Relaxed structures: amorphous SiO2/HfO2 with an oxide layer of 75% Lu and 25% Nd

Each slab has the added oxide between SiO2 below and HfO2 above. Learned potentials melted, quenched and relaxed it. DFT then relaxed only its middle, for up to 12 steps.

A slab (Hf24Lu6Nd2O108Si24), relaxed in r2SCAN:
164
Lattice="10.5 0 0 0 10.5 0 0 0 29" pbc="T T F"
O 2.688 8.373 5.109
O 5.634 8.903 5.148
O 8.114 7.74 5.206
O 8.917 5.226 5.441
O 0.233 7.231 5.43
O 9.83 2.774 5.653
O 2.514 5.866 5.778
Si 4.132 8.754 5.81
O 1.936 1.716 5.929
O 7.098 3.295 5.857
Si 9.237 6.753 5.868
Si 1.753 7.309 5.956
Si 7.04 8.724 5.952
O 4.581 2.198 6.118
O 4.945 4.82 6.099
Si 8.638 3.799 6.154
O 7.721 10.191 6.171
O 3.812 10.216 6.418
O 10.269 0.332 6.525
Si 0.407 1.832 6.48
Si 5.612 3.394 6.522
Si 3.354 1.25 6.63
Si 3.883 5.871 6.673
O 4.424 7.41 6.698
Si 8.854 0.055 7.284
O 9.16 6.843 7.491
O 6.888 8.104 7.474
O 1.863 7.658 7.575
O 8.757 3.938 7.781
O 0.353 2.418 8.018
O 8.46 1.379 8.134
O 5.71 3.415 8.126
O 3.043 1.366 8.198
O 3.432 5.638 8.229
Si 8.254 7.881 8.346
O 9.001 9.326 8.329
Si 9.342 2.672 8.612
Si 2.546 6.866 8.853
O 6.16 1.02 9.421
O 3.595 7.991 9.423
Si 5.678 2.562 9.487
Si 2.723 2.157 9.604
O 1.902 3.501 9.618
O 8.148 7.3 9.837
O 5.583 6.343 10.057
O 1.54 6.576 10.129
O 4.216 2.607 10.185
O 9.454 2.962 10.161
Si 4.954 7.796 10.31
O 5.926 9.105 10.308
O 6.689 3.37 10.435
O 2.033 1.067 10.648
Si 6.377 0.101 10.743
Nd 0.534 4.333 11.094
O 1.063 9.081 11.145
O 7.947 0.085 11.299
Si 8.406 6.739 11.329
Si 1.01 7.503 11.447
O 8.408 5.084 11.457
O 10.02 6.908 11.562
Si 1.355 0.086 11.747
Si 7.542 3.723 11.735
Lu 4.675 5.331 11.673
O 4.402 7.573 11.836
O 5.562 0.719 11.977
O 2.774 4.495 12.047
O 10.4 0.712 12.239
Si 8.778 0.917 12.458
O 8.326 2.507 12.491
O 7.569 7.463 12.476
O 6.329 4.244 12.731
O 1.723 7.05 12.822
O 2.469 10.356 12.929
Lu 4.248 0.974 13.532
O 0.333 4.206 13.498
Lu 3.421 8.168 13.576
Lu 7.015 9.004 13.778
O 8.287 0.271 13.898
Lu 2.361 4.923 13.979
O 4.278 5.997 13.989
O 4.995 9.543 14.047
O 3.714 3.291 14.647
Lu 5.578 4.464 14.667
Si 10.105 4.197 14.94
O 8.938 5.361 15.06
O 5.975 2.161 15.38
O 9.577 2.795 15.452
O 3.583 0.688 15.703
O 7.539 8.096 15.661
O 2.839 8.512 15.68
O 0.097 8.241 15.848
O 0.845 4.777 15.941
Hf 9.1 7.011 16.121
Nd 8.033 1.439 16.174
Si 3.759 9.686 16.314
Hf 4.286 2.443 16.476
O 5.274 9.326 16.685
O 5.301 4.359 16.772
Hf 1.341 8.286 17.366
O 2.726 3.426 17.661
O 2.882 9.779 17.738
O 8.047 9.997 17.684
O 7.891 6.491 17.783
O 7.651 3.284 17.861
Hf 1.323 4.904 17.924
O 2.514 6.56 17.865
O 10.456 6.683 17.885
Hf 6.615 8.546 17.902
Hf 6.461 4.939 18.254
O 4.66 1.698 18.367
O 5.455 6.849 18.43
O 9.892 1.484 18.485
O 0.278 9.202 18.763
O 10.282 4.514 19.151
O 5.629 9.499 19.306
Hf 9.179 10.243 19.31
Hf 8.912 2.924 19.367
Hf 3.634 3.037 19.471
Hf 9.135 6.447 19.451
Hf 3.803 6.485 19.468
Hf 3.839 10.165 19.484
O 5.007 4.581 19.558
O 8.155 8.242 19.801
O 2.479 4.851 19.884
O 7.831 4.937 19.943
O 2.697 1.325 20.037
O 2.977 8.305 19.956
O 7.901 1.3 20.056
O 3.861 3.076 21.601
O 9.112 3.068 21.603
O 3.867 6.568 21.601
O 9.116 6.571 21.6
O 3.865 10.066 21.604
O 9.115 10.068 21.603
O 1.336 3.069 21.798
O 6.586 3.07 21.797
O 1.342 6.571 21.793
O 6.591 6.571 21.8
O 1.339 10.07 21.798
O 6.589 10.069 21.795
Hf 2.452 1.32 22.087
Hf 7.703 1.32 22.087
Hf 2.454 4.821 22.085
Hf 7.703 4.82 22.086
Hf 2.458 8.321 22.087
Hf 7.707 8.32 22.088
Hf 5.115 3.07 23.184
Hf 10.366 3.068 23.187
Hf 5.12 6.569 23.187
Hf 10.373 6.569 23.182
Hf 5.123 10.068 23.185
Hf 10.37 10.067 23.186
O 1.016 1.318 23.614
O 3.826 1.325 23.556
O 6.266 1.318 23.61
O 9.075 1.32 23.56
O 1.016 4.82 23.608
O 3.823 4.823 23.561
O 6.265 4.818 23.611
O 9.076 4.823 23.557
O 1.022 8.318 23.61
O 3.831 8.319 23.561
O 6.272 8.321 23.612
O 9.082 8.321 23.56

A slab (Hf24Lu6Nd2O108Si24), relaxed in r2SCAN:
164
Lattice="10.5 0 0 0 10.5 0 0 0 29" pbc="T T F"
O 8.064 9.692 5.162
O 6.904 7.275 5.403
O 8.141 2.042 5.603
O 1.685 6.778 5.673
O 9.667 7.594 5.677
O 1.143 9.414 5.666
O 4.306 6.373 5.799
Si 8.178 8.204 5.867
O 1.596 1.596 5.98
O 2.412 4.269 6.041
Si 8.206 0.493 6.156
Si 0.683 7.931 6.2
Si 2.838 5.842 6.326
O 10.346 3.455 6.355
Si 0.858 0.258 6.548
Si 5.647 7.048 6.455
Si 1.409 3.101 6.614
O 9.749 0.4 6.671
Si 8.802 3.103 6.679
O 8.108 4.556 6.854
O 5.395 8.51 7.184
O 6.993 0.261 7.251
O 7.948 8.412 7.487
O 6.148 6.028 7.603
O 0.767 7.976 7.831
O 2.857 6.079 7.92
Si 6.639 9.309 7.92
O 8.52 2.298 8.076
O 1.36 10.481 8.071
O 1.627 2.932 8.2
Si 7.375 5.182 8.172
O 8.678 6.074 8.795
Si 0.899 9.18 8.922
O 6.852 3.969 9.105
Si 3.449 6.309 9.435
Si 7.847 2.759 9.471
O 9.853 8.731 9.529
O 6.31 9.4 9.479
O 4.44 7.588 9.636
Si 1.779 2.376 9.718
O 4.406 5.026 9.848
Si 9.138 7.271 9.835
O 2.799 1.156 9.891
O 1.839 9.229 10.208
O 6.995 1.656 10.266
O 8.952 3.429 10.435
O 2.229 6.398 10.439
Si 5.23 8.711 10.483
O 0.469 2.015 10.568
O 2.381 3.615 10.604
O 7.693 7.407 10.568
Si 2.714 10.399 10.941
Si 3.934 4.033 11.013
O 4.252 9.861 11.006
O 10.079 6.744 11.13
O 4.813 2.727 11.26
Si 9.772 2.572 11.54
Si 6.254 2.025 11.675
Lu 1.337 5.291 11.913
O 5.843 8.206 11.928
Si 7.076 7.152 12.027
O 9.067 1.375 12.245
O 7.059 3.248 12.385
O 3.581 4.737 12.44
O 2.407 0.207 12.455
O 6.402 5.749 12.459
O 10.224 3.769 12.627
Si 9.971 7.548 12.624
O 6.019 0.83 12.667
O 10.216 9.08 12.798
O 8.368 7.231 13.032
Si 6.817 4.475 13.383
O 0.502 6.59 13.454
Lu 4.288 0.117 13.555
Lu 9.312 0.183 13.921
O 1.582 4.182 14.06
Hf 3.676 3.707 14.261
Si 0 3.796 14.348
O 8.106 4.752 14.307
O 3.693 1.847 14.512
O 5.721 4.031 14.514
O 7.985 9.145 14.758
O 9.882 2.473 14.949
O 2.806 7.951 15.276
O 5.211 9.758 15.285
O 0.399 0.169 15.361
Lu 1.644 6.109 15.416
Nd 8.101 6.931 15.56
O 8.004 1.172 15.675
O 10.273 4.821 15.691
O 3.381 4.845 15.812
O 5.772 6.988 15.919
Lu 7.814 3.294 15.964
Hf 1.385 9.176 16.058
O 0.09 7.662 16.205
Hf 7.027 10.042 16.177
Hf 4.498 8.309 16.631
Lu 10.051 1.188 17.131
Nd 5.137 4.946 17.281
O 7.41 5.439 17.29
O 6.257 2.786 17.393
O 8.214 8.546 17.376
O 2.875 9.44 17.397
O 1.184 2.66 17.586
O 1.443 5.887 17.575
Hf 0.083 4.37 17.845
O 5.813 9.426 17.758
O 8.966 3.083 17.856
O 0.446 9.747 17.885
O 3.962 6.896 18.157
O 8.267 0.583 18.283
Hf 10.105 7.872 18.314
O 9.525 5.922 18.633
Hf 7.245 2.377 19.03
O 3.555 4.244 18.97
O 3.43 0.938 19.134
Hf 2.399 2.57 19.247
Hf 2.562 6.005 19.218
Hf 7.273 9.472 19.199
Hf 2.139 9.946 19.217
Hf 7.598 6.175 19.262
O 1.304 7.848 19.594
O 0.937 0.978 19.726
O 1.022 4.333 19.686
O 6.608 4.384 19.657
O 6.292 7.664 19.701
O 8.808 8.082 19.74
O 6.295 0.8 19.787
O 2.259 2.602 21.348
O 2.264 6.098 21.348
O 2.259 9.595 21.347
O 7.515 2.599 21.356
O 7.514 6.092 21.353
O 7.509 9.602 21.355
O 4.985 2.598 21.541
O 4.987 6.098 21.55
O 10.236 6.102 21.545
O 10.229 9.598 21.54
O 10.235 2.602 21.552
O 4.983 9.601 21.55
Hf 0.845 0.848 21.828
Hf 6.1 0.851 21.839
Hf 6.101 4.348 21.836
Hf 0.85 4.353 21.833
Hf 6.097 7.85 21.836
Hf 0.849 7.852 21.83
Hf 3.511 2.598 22.932
Hf 8.763 2.599 22.943
Hf 3.511 6.097 22.936
Hf 8.765 6.099 22.938
Hf 3.508 9.598 22.935
Hf 8.763 9.598 22.937
O 2.212 0.848 23.301
O 7.465 0.853 23.315
O 7.466 4.348 23.314
O 2.214 4.354 23.311
O 7.468 7.848 23.306
O 2.216 7.85 23.305
O 9.907 0.844 23.356
O 4.654 0.853 23.36
O 4.656 4.344 23.355
O 9.909 4.354 23.361
O 4.657 7.848 23.36
O 9.91 7.851 23.358

A slab (Hf24Lu6Nd2O108Si24), relaxed in r2SCAN:
164
Lattice="10.5 0 0 0 10.5 0 0 0 29" pbc="T T F"
O 3.106 8.949 5.146
O 0.48 10.253 5.175
O 5.95 8.423 5.297
O 4.925 0.256 5.626
O 8.492 9.428 5.733
Si 4.584 9.181 5.823
O 8.967 1.576 5.875
Si 1.683 9.349 5.869
O 7.892 6.78 5.972
Si 9.61 0.079 6.053
Si 7.364 8.308 6.141
O 0.907 7.991 6.262
O 6.48 2.259 6.389
O 8.209 4.13 6.565
O 10.202 5.732 6.684
Si 5.309 1.259 6.83
Si 8.014 2.541 6.797
Si 8.597 5.654 6.916
O 3.987 2.076 7.199
O 2.145 10.183 7.181
Si 0.682 6.831 7.34
O 4.511 8.769 7.418
O 10.131 0.107 7.61
O 2.105 6.207 7.712
O 7.072 8.589 7.724
O 5.833 0.377 8.093
Si 1.116 0.447 8.174
O 1.533 2.036 8.159
O 8.243 2.182 8.369
Si 3.064 2.583 8.397
Si 5.747 9.278 8.363
O 3.358 4.165 8.464
O 8.265 6.064 8.465
O 0.012 7.313 8.745
Si 2.675 5.5 9.032
O 3.931 6.524 9.35
Si 9.293 6.609 9.562
O 1.323 10.361 9.702
O 3.603 2.05 9.837
O 5.446 8.742 9.836
Si 7.62 1.986 9.874
O 6.159 2.649 10.152
O 1.784 5.574 10.328
O 7.42 0.453 10.446
Si 4.358 7.662 10.392
O 9.768 5.356 10.47
O 8.632 7.761 10.493
Si 4.68 2.766 10.839
O 3.048 8.541 10.793
O 8.738 2.624 10.867
O 4.474 4.377 11.006
Si 1.744 9.453 10.997
O 1.012 3.304 11.235
Si 0.638 4.832 11.181
O 0.519 8.446 11.395
O 5.081 6.88 11.627
Si 9.445 8.374 11.741
Si 7.502 0.06 12.027
Si 4.733 5.402 12.226
O 8.946 9.817 12.214
O 4.272 2.171 12.283
O 1.988 10.352 12.35
Si 8.863 2.59 12.484
Lu 1.801 1.994 12.65
O 0.641 5.44 12.686
O 6.39 9.621 12.655
O 7.65 1.452 12.945
O 9.249 7.318 12.98
O 10.158 1.91 13.167
O 8.516 3.956 13.189
O 3.477 5.596 13.241
O 5.835 4.847 13.314
Si 10.498 6.524 13.646
O 1.107 7.546 14.266
O 4.074 8.292 14.326
Nd 4.995 2.728 14.424
Lu 2.216 9.39 14.381
Hf 6.081 8.951 14.524
O 2.615 2.283 14.612
Lu 7.705 5.262 14.564
Hf 4.384 6.247 14.893
O 6.354 6.962 14.867
O 5.233 0.447 15.016
O 9.917 5.867 15.037
O 0.582 0.221 15.156
Nd 9.017 1.08 15.24
O 7.65 9.72 15.534
O 4.32 4.365 15.804
O 7.033 3.853 15.964
Hf 1.595 1.627 16.238
O 2.901 6.448 16.197
Hf 0.998 6.674 16.23
O 3 10.44 16.179
O 10.385 2.677 16.431
Si 4.572 10.373 16.403
O 5.273 8.922 16.605
O 0.965 8.356 17.055
O 5.211 0.694 17.653
Lu 3.408 4.6 17.729
O 8.799 0.385 17.82
O 8.432 5.594 17.808
O 5.21 5.925 17.829
Lu 7.04 9.509 17.758
O 1.13 0.417 17.89
Hf 6.691 4.465 17.882
O 1.222 5.492 17.874
O 8.705 8.221 17.917
O 2.355 2.687 17.977
Lu 9.991 4.104 18.119
Hf 10.294 9.411 18.279
O 7.967 3.068 18.62
O 5.104 3.333 18.677
O 3.214 7.901 19.302
Hf 1.534 1.509 19.45
Hf 8.502 6.841 19.436
O 6.611 8.101 19.383
Hf 5.07 1.533 19.452
Hf 8.7 1.502 19.517
Hf 4.985 6.964 19.514
O 10.398 2.679 19.584
Hf 1.603 6.767 19.565
O 10.496 8.007 19.689
O 6.821 0.541 19.857
O 3.351 0.653 19.943
O 3.251 5.411 19.921
O 6.824 5.535 19.935
O 10.317 0.172 20.009
O 10.169 5.499 19.968
O 1.549 1.456 21.607
O 5.051 1.456 21.61
O 8.551 1.457 21.61
O 1.552 6.708 21.616
O 5.051 6.704 21.613
O 8.554 6.708 21.613
O 1.554 4.18 21.805
O 5.053 4.177 21.807
O 8.554 4.181 21.81
O 1.554 9.429 21.808
O 5.054 9.427 21.805
O 8.552 9.429 21.807
Hf 3.304 0.041 22.09
Hf 6.804 0.043 22.093
Hf 10.302 0.043 22.091
Hf 3.304 5.294 22.096
Hf 6.803 5.292 22.095
Hf 10.303 5.295 22.098
Hf 1.553 2.705 23.193
Hf 5.052 2.705 23.196
Hf 8.553 2.705 23.196
Hf 1.552 7.958 23.201
Hf 5.053 7.956 23.197
Hf 8.552 7.957 23.198
O 3.303 1.41 23.561
O 6.804 1.409 23.567
O 10.303 1.41 23.563
O 3.303 3.851 23.621
O 6.802 3.851 23.622
O 10.306 3.851 23.62
O 3.304 6.66 23.569
O 6.803 6.66 23.566
O 10.302 6.662 23.572
O 3.304 9.102 23.621
O 6.801 9.102 23.621
O 10.302 9.104 23.62

A slab (Hf24Lu6Nd2O108Si24), relaxed in r2SCAN:
164
Lattice="10.5 0 0 0 10.5 0 0 0 29" pbc="T T F"
O 5.563 3.87 5.138
O 8.309 4.967 5.153
O 2.836 3.386 5.373
O 0.028 6.51 5.412
O 0.514 9.245 5.528
O 0.252 3.848 5.636
O 1.137 1.319 5.83
Si 7.028 4.199 5.84
Si 9.777 5.136 5.874
O 6.629 0.207 6.033
O 7.637 2.713 6.048
Si 4.324 3.213 6.015
O 9.182 0.542 6.052
O 4.456 1.588 6.143
Si 1.472 2.885 6.109
Si 0.607 7.782 6.242
O 4.326 9.26 6.192
Si 0.201 0.11 6.363
Si 7.81 1.194 6.548
Si 5.103 0.162 6.585
O 2.194 7.564 6.56
O 6.644 5.121 7.135
Si 3.623 8.075 7.131
O 4.559 6.758 7.344
O 4.365 4.037 7.437
O 9.522 5.233 7.462
O 10.154 7.907 7.565
O 1.792 2.909 7.701
Si 5.218 5.362 7.903
O 0.399 10.289 7.984
O 5.194 0.178 8.192
O 7.838 1.337 8.15
O 3.38 8.829 8.556
Si 8.581 5.344 8.754
O 7.633 6.65 8.799
Si 10.381 8.952 8.798
O 7.825 3.934 9.165
Si 2.035 3.146 9.271
Si 4.739 9.577 9.297
O 1.387 4.673 9.413
Si 7.746 2.278 9.457
O 5.271 5.37 9.516
O 8.81 8.883 9.483
O 6.052 8.642 9.618
O 1.667 1.752 9.936
Si 7.535 7.913 9.861
O 3.486 3.479 10.038
O 0.878 8.839 10.021
O 9.489 5.53 10.113
O 9.107 1.972 10.299
O 6.425 2.091 10.297
O 4.131 10.369 10.576
Si 4.246 4.789 10.657
Si 0.45 5.102 10.651
Lu 1.952 10.438 10.864
O 3.439 6.066 11.208
O 7.509 7.121 11.306
O 0.378 3.711 11.445
Lu 4.84 1.828 11.631
Si 9.784 2.535 11.643
Lu 7.19 4.825 11.693
O 0.926 6.26 11.658
O 5.162 4.101 11.784
O 0.181 1.292 12.248
Si 2.366 6.652 12.306
O 8.665 3.36 12.527
O 2.436 8.239 12.62
O 2.75 1.148 12.68
O 7.256 9.767 12.935
O 6.156 1.686 13.211
Si 1.363 1.614 13.418
O 6.772 5.556 13.554
Nd 7.693 7.691 13.65
O 2.597 5.785 13.665
Si 7.158 0.589 13.816
O 1.048 3.025 14.05
O 8.67 1.049 14.348
O 1.072 0.396 14.499
Lu 2.399 9.151 14.564
Nd 9.501 3.787 14.76
O 9.294 6.184 14.779
O 6.518 0.189 15.304
Si 2.681 5.816 15.302
Lu 5.953 5.255 15.449
O 8.692 8.751 15.502
Hf 9.859 0.106 15.64
O 3.202 7.353 15.621
O 0.663 8.753 15.739
O 3.983 9.974 15.694
O 3.85 4.82 15.851
O 6.269 7.474 15.854
O 7.422 3.733 15.967
O 1.199 5.692 15.953
Si 5.169 0.483 16.117
Hf 10.217 7.082 16.233
O 4.729 1.985 16.398
O 10.194 2.01 16.442
Lu 4.36 8.225 17.187
Hf 7.475 8.599 17.154
O 5.699 10.107 17.511
O 8.976 10.155 17.516
O 9.429 4.615 17.58
O 2.211 3.413 17.656
O 5.766 4.803 17.671
O 8.761 7.204 17.774
Hf 4.13 3.329 17.854
Hf 7.53 3.572 17.923
Hf 0.352 3.115 18.041
O 2.462 9.138 18.078
O 6.161 7.632 18.476
O 0.605 6.849 18.594
O 6.17 2.311 18.666
O 8.843 2.274 18.831
O 3.709 6.867 18.846
O 3.802 1.563 18.94
O 0.729 1.414 19.062
Hf 9.482 5.792 19.241
Hf 2.35 0.29 19.278
Hf 9.365 0.446 19.277
Hf 5.663 0.545 19.345
Hf 5.526 5.926 19.331
Hf 2.061 7.724 19.447
O 7.544 4.941 19.622
O 4.238 4.366 19.743
O 0.288 4.377 19.788
O 7.496 10.085 19.756
O 0.621 9.498 19.864
O 4.086 9.71 19.896
O 2.276 0.532 21.423
O 5.781 0.53 21.422
O 9.279 0.534 21.423
O 2.285 5.782 21.436
O 5.784 5.782 21.436
O 9.287 5.787 21.442
O 2.28 3.256 21.628
O 5.783 3.255 21.625
O 9.282 3.259 21.631
O 2.285 8.503 21.62
O 5.783 8.501 21.621
O 9.284 8.505 21.628
Hf 0.533 4.373 21.924
Hf 4.032 4.371 21.916
Hf 7.532 4.373 21.922
Hf 0.534 9.621 21.904
Hf 4.034 9.619 21.902
Hf 7.532 9.618 21.907
Hf 2.279 1.781 23.011
Hf 5.781 1.781 23.009
Hf 9.28 1.781 23.012
Hf 2.286 7.036 23.018
Hf 5.783 7.034 23.019
Hf 9.286 7.038 23.025
O 0.528 0.486 23.38
O 4.031 0.488 23.374
O 7.529 0.486 23.379
O 0.53 2.927 23.445
O 4.03 2.928 23.44
O 7.529 2.928 23.444
O 0.541 5.74 23.399
O 4.036 5.739 23.391
O 7.534 5.739 23.396
O 0.537 8.184 23.438
O 4.034 8.184 23.439
O 7.532 8.182 23.44

A slab (Hf24Lu6Nd2O108Si24), relaxed in r2SCAN:
164
Lattice="10.5 0 0 0 10.5 0 0 0 29" pbc="T T F"
O 8.124 0.929 5.272
O 7.974 6.078 5.416
O 0.269 1.223 5.544
O 9.106 3.44 5.472
O 7.489 8.835 5.489
O 5.513 0.102 5.585
Si 9.298 1.867 5.91
Si 7.098 10.354 5.934
O 2.879 0.58 6.084
O 4.642 2.486 6.177
Si 8.251 4.642 6.194
O 5.643 7.14 6.209
Si 7.268 7.373 6.169
O 1.047 9.253 6.349
O 6.774 4.021 6.394
O 4.247 4.987 6.431
Si 1.318 0.357 6.464
Si 4.408 0.924 6.468
O 2.831 7.26 6.528
Si 5.257 3.793 6.863
Si 4.265 6.544 6.851
Si 1.547 7.996 7.255
O 7.22 0.104 7.545
O 9.171 1.807 7.53
O 0.276 7.023 7.537
O 9.016 5.047 7.584
O 8.074 7.434 7.603
O 1.049 0.831 8.001
O 4.71 0.629 8.058
Si 9.333 6.546 8.158
O 5.75 8.758 8.362
O 5.366 3.629 8.476
O 4.401 6.579 8.473
Si 6.03 10.327 8.599
Si 10.263 1.562 8.682
O 2.059 8.61 8.662
O 2.837 3.448 9.036
O 0.172 3.105 9.107
Si 5.111 7.698 9.424
Si 4.337 3.5 9.72
O 9.359 6.424 9.719
Si 1.511 3.398 10.017
O 6.311 0.124 10.133
O 10.054 0.79 10.093
Si 2.368 8.605 10.238
Nd 8.69 4.354 10.295
O 6.312 7.107 10.307
O 3.978 8.397 10.371
O 4.768 2.219 10.634
O 1.143 4.798 10.722
O 4.391 4.756 10.742
O 7.452 2.366 10.814
O 1.56 7.398 10.915
O 1.879 10.013 10.853
Si 6.15 1.454 11.046
O 1.665 2.12 10.998
Si 0.849 0.701 11.207
Si 1.323 6.06 11.769
Si 6.664 6.91 11.909
O 7.608 5.573 11.953
O 9.551 3.468 12.146
Si 4.222 5.307 12.266
O 5.17 6.578 12.527
O 0.124 0.577 12.608
O 6.255 1.015 12.618
Lu 8.711 1.582 12.598
O 2.687 5.701 12.572
O 7.207 8.239 12.615
O 0.098 6.261 12.813
O 4.579 4.223 13.388
Lu 8.822 4.819 13.634
O 2.119 8.266 13.825
Lu 6.55 9.532 14.106
Lu 5.644 2.557 14.164
O 7.9 2.836 14.244
O 4.465 9.635 14.171
O 8.396 0.164 14.404
Lu 0.197 7.802 14.37
O 7.403 6.126 14.573
Si 3.247 8.845 14.796
O 9.917 5.754 15.367
O 3.851 2.634 15.464
O 1.863 4.543 15.547
Lu 4.011 4.869 15.485
O 6.153 1.234 15.829
O 5.914 3.989 15.849
O 3.945 7.575 15.797
Hf 8.185 1.483 15.863
O 2.426 9.726 15.941
O 9.274 8.238 16.053
O 6.463 8.352 16.109
Si 0.835 5.583 16.176
Hf 7.936 6.702 16.25
Nd 1.934 1.778 16.281
O 9.953 2.454 16.267
O 1.337 7.149 16.253
Si 5.114 7.984 16.933
Hf 5.301 2.602 17.194
O 8.188 0.075 17.521
O 8.234 5.099 17.536
O 7.654 2.556 17.72
O 4.064 4.248 17.675
O 0.473 5.049 17.677
Hf 2.115 8.649 17.69
O 0.629 10.193 17.677
O 3.68 1.316 17.753
O 5.485 6.662 17.812
O 4.307 9.078 17.866
Hf 9.581 3.393 18.012
Hf 9.356 8.994 17.956
O 1.04 2.433 18.353
O 8.035 7.593 18.495
O 2.77 6.952 18.709
O 0.421 7.831 18.722
O 5.729 1.82 19.127
Hf 4.208 5.528 19.116
Hf 4.395 0.231 19.243
Hf 7.608 0.999 19.265
Hf 7.734 5.843 19.307
Hf 0.593 0.833 19.378
Hf 0.984 6.016 19.375
O 9.374 2.059 19.55
O 2.423 10.063 19.674
O 6.042 4.875 19.801
O 9.541 4.941 19.79
O 6.182 9.949 19.814
O 9.44 10.023 19.796
O 2.47 4.726 19.879
O 0.764 0.703 21.447
O 4.264 0.71 21.443
O 7.764 0.711 21.445
O 4.264 5.962 21.448
O 0.768 5.953 21.45
O 7.763 5.963 21.451
O 0.766 3.427 21.641
O 4.265 3.436 21.644
O 7.768 3.437 21.639
O 0.764 8.677 21.632
O 4.265 8.684 21.646
O 7.764 8.684 21.644
Hf 2.515 4.549 21.933
Hf 6.016 4.553 21.929
Hf 9.518 4.551 21.932
Hf 2.513 9.797 21.925
Hf 6.014 9.801 21.931
Hf 9.515 9.8 21.926
Hf 0.764 1.96 23.032
Hf 4.263 1.962 23.029
Hf 7.765 1.966 23.028
Hf 0.765 7.215 23.03
Hf 4.264 7.213 23.035
Hf 7.764 7.216 23.035
O 2.513 0.668 23.397
O 6.012 0.672 23.4
O 9.513 0.67 23.399
O 2.517 5.92 23.405
O 6.013 5.922 23.403
O 9.515 5.922 23.404
O 2.513 3.109 23.461
O 6.017 3.113 23.453
O 9.515 3.112 23.458
O 2.509 8.362 23.456
O 6.015 8.364 23.462
O 9.518 8.364 23.455

A slab (Hf24Lu6Nd2O108Si24), relaxed in r2SCAN:
164
Lattice="10.5 0 0 0 10.5 0 0 0 29" pbc="T T F"
O 4.651 5.591 5.24
O 7.371 4.934 5.268
O 1.428 1.684 5.515
O 9.384 2.866 5.509
O 2.756 3.813 5.476
O 6.246 7.569 5.454
O 9.777 0.232 5.779
Si 6.162 5.963 5.757
O 4.251 1.66 5.941
Si 10.389 1.69 6.083
O 6.855 2.518 6.119
Si 8.045 3.649 6.096
Si 3.29 5.213 6.058
O 2.093 6.323 6.07
O 6.211 10.37 6.08
Si 2.782 2.344 6.164
O 8.3 8.687 6.228
O 0.492 8.458 6.418
Si 6.706 8.83 6.4
Si 5.757 1.38 6.555
Si 9.676 9.382 6.663
Si 1.117 7.121 7.109
O 6.214 5.723 7.362
O 8.59 4.231 7.536
O 3.717 4.89 7.588
O 10.267 6.33 7.595
O 10.495 1.789 7.715
O 2.528 2.356 7.782
O 6.161 8.542 7.897
O 5.701 1.542 8.167
O 9.468 9.701 8.234
O 0.676 4.146 8.4
Si 9.78 4.975 8.361
Si 5.046 5.304 8.394
O 2.06 7.514 8.38
Si 1.121 2.605 8.556
O 3.931 9.308 9.067
Si 5.237 8.329 9.24
O 5.316 3.968 9.283
O 4.872 6.686 9.251
Si 5.651 2.398 9.578
Si 9.936 9.388 9.745
O 9.131 5.382 9.803
Si 1.837 7.671 9.938
O 1.087 9.19 9.933
O 1.17 1.906 10.016
Lu 2.936 0.234 10.116
O 0.824 6.498 10.33
O 9.227 8.047 10.28
O 7.017 2.477 10.447
O 4.617 1.514 10.492
O 9.696 0.203 10.632
O 5.985 8.813 10.585
Si 9.767 6.563 10.731
O 2.988 7.618 11.025
Si 10.487 1.5 11.166
O 9.399 2.631 11.406
Si 7.82 2.405 11.884
Lu 5.6 10.388 11.894
O 3.312 9.921 12.008
O 9.698 6.41 12.316
O 7.517 0.897 12.428
O 0.974 1.237 12.399
Si 2.801 8.402 12.475
O 1.169 8.291 12.769
O 7.551 3.535 13.008
Si 0.098 7.247 13.462
O 3.665 7.772 13.605
Si 0.766 1.857 13.916
O 1.048 3.449 13.862
Lu 5.919 4.642 13.938
O 5.689 10.065 13.945
O 4.703 3.033 13.953
O 9.752 1.488 14.339
O 0.929 6.103 14.262
O 9.454 8.018 14.28
O 6.182 6.715 14.487
Lu 7.928 10.379 14.468
O 1.891 1.163 14.872
Si 1.194 4.656 15
Lu 5.001 8.339 15.123
Lu 8.547 3.014 15.336
Nd 4.825 1.467 15.404
O 7.128 1.471 15.446
O 7.035 4.472 15.74
Nd 8.088 6.849 15.692
O 2.605 4.547 15.763
O 10.293 4.419 15.869
O 7.032 9.008 15.903
O 3.179 9.686 15.887
O 0.277 9.831 16.017
Si 1.739 10.47 15.987
O 4.961 2.947 17.392
O 1.934 0.542 17.535
O 8.599 2.993 17.524
O 4.989 8.2 17.492
O 5.033 5.48 17.642
O 8.666 8.156 17.628
O 8.544 0.196 17.749
O 5.122 0.251 17.681
O 1.465 3.096 17.712
O 8.478 5.545 17.706
Hf 6.697 4.237 17.85
Hf 3.18 4.312 17.793
O 1.446 5.63 17.818
O 1.606 8.475 17.882
Hf 6.841 9.461 17.931
Hf 10.307 4.263 18.034
Hf 10.24 9.409 18.004
Hf 3.41 9.434 18.097
Hf 8.53 1.628 19.171
Hf 1.571 1.726 19.221
Hf 5.035 1.66 19.173
Hf 5.05 6.807 19.179
O 3.332 2.81 19.34
O 6.769 2.767 19.281
Hf 8.556 6.847 19.265
Hf 1.576 6.959 19.272
O 6.787 7.997 19.336
O 10.246 2.76 19.473
O 3.413 8.007 19.538
O 10.269 7.993 19.523
O 10.424 0.243 19.562
O 3.305 5.487 19.596
O 6.765 5.453 19.622
O 3.322 0.261 19.669
O 6.803 0.251 19.655
O 10.222 5.476 19.696
O 1.555 1.378 21.332
O 5.049 1.377 21.326
O 8.558 1.38 21.324
O 1.555 6.627 21.328
O 5.052 6.628 21.328
O 8.556 6.631 21.326
O 1.553 4.105 21.522
O 5.05 4.106 21.517
O 8.552 4.108 21.518
O 1.555 9.354 21.52
O 5.051 9.356 21.524
O 8.555 9.36 21.52
Hf 3.301 5.226 21.813
Hf 6.802 5.225 21.811
Hf 10.302 5.225 21.811
Hf 3.303 10.474 21.817
Hf 6.803 10.473 21.811
Hf 10.306 10.476 21.812
Hf 1.552 2.641 22.913
Hf 5.051 2.639 22.907
Hf 8.552 2.639 22.906
Hf 1.553 7.89 22.911
Hf 5.053 7.889 22.912
Hf 8.554 7.892 22.908
O 6.804 1.35 23.277
O 3.304 1.351 23.286
O 10.303 1.35 23.283
O 3.303 3.792 23.339
O 6.8 3.789 23.333
O 10.3 3.791 23.337
O 3.302 6.6 23.283
O 6.804 6.6 23.28
O 10.303 6.602 23.28
O 3.301 9.041 23.344
O 6.803 9.041 23.337
O 10.303 9.043 23.337
